Relaxed surfaces of SnTe (Fm-3m)

Miller indices refer to the conventional cell with roughly a = 6.3 Å. A slab's termination, or an adsorbate's site, needn't be the most stable one. Unless it was free, the lattice is the bulk crystal's, which may come from another functional.

A (100) slab (5 Sn and 5 Te atoms), relaxed in r2SCAN:
10
Lattice="4.504 0 0 0 4.504 0 0 0 27.0193" pbc="T T F"
Te 2.252 2.252 7.214
Sn 0 0 7.299
Sn 2.252 2.252 10.231
Te 0 0 10.288
Sn 0 0 13.51
Te 2.252 2.252 13.51
Te 0 0 16.731
Sn 2.252 2.252 16.788
Sn 0 0 19.72
Te 2.252 2.252 19.806

A (110) slab (14 Sn and 14 Te atoms), relaxed in r2SCAN:
28
Lattice="6.3697 0 0 0 9.0081 0 0 0 30.0441" pbc="T T F"
Te 3.185 8.992 7.153
Sn 0 0.007 7.41
Sn 3.185 2.005 9.31
Te 0 2.19 9.338
Te 0 6.76 9.326
Sn 3.185 6.978 9.321
Sn 0 8.952 11.47
Te 3.185 9.002 11.544
Te 3.185 4.504 11.707
Sn 0 4.604 11.753
Te 0 2.261 13.878
Sn 3.185 2.38 13.919
Sn 3.185 6.595 13.875
Te 0 6.738 13.865
Sn 0 4.377 16.125
Te 3.185 0.018 16.179
Sn 0 0.161 16.169
Te 3.185 4.495 16.166
Sn 3.185 2.152 18.291
Te 0 2.252 18.338
Te 0 6.762 18.5
Sn 3.185 6.812 18.574
Te 3.185 4.566 20.706
Sn 0 4.751 20.734
Sn 0 8.786 20.724
Te 3.185 9.004 20.718
Sn 3.185 6.749 22.634
Te 0 6.772 22.891

A (111) slab (8 Sn and 8 Te atoms), relaxed in r2SCAN:
16
Lattice="4.504 0 0 0 7.8012 0 0 0 28.9901" pbc="T T F"
Sn 0 7.733 7.449
Te 2.252 1.248 8.886
Te 0 5.179 8.882
Sn 2.252 6.372 10.53
Sn 0 2.636 11.017
Te 2.252 3.883 12.627
Te 0 7.791 12.646
Sn 2.252 1.199 14.314
Sn 0 5.302 14.676
Te 2.252 6.511 16.344
Te 0 2.618 16.364
Sn 2.252 3.865 17.973
Sn 0 0.129 18.46
Te 2.252 1.322 20.108
Te 0 5.253 20.104
Sn 2.252 6.569 21.541

A (210) slab (11 Sn and 11 Te atoms), relaxed in r2SCAN:
22
Lattice="6.3697 0 0 -3.1848 7.1215 0 0 0 28.523" pbc="T T F"
Te 0 7.084 7.19
Sn 0 0.054 7.405
Te 0 2.763 8.534
Sn 3.185 2.565 8.584
Sn 0 5.779 9.849
Te 3.185 5.741 9.972
Sn 0 1.439 11.33
Te 3.185 1.437 11.371
Te 0 4.282 12.874
Sn 3.185 4.284 12.967
Te 0 0 14.262
Sn 3.185 0 14.262
Sn 0 2.838 15.556
Te 3.185 2.84 15.649
Te 0 5.685 17.152
Sn 3.185 5.683 17.193
Te 0 1.381 18.551
Sn 3.185 1.342 18.674
Sn 0 4.556 19.939
Te 3.185 4.358 19.989
Sn 3.185 7.068 21.118
Te 3.185 0.037 21.333
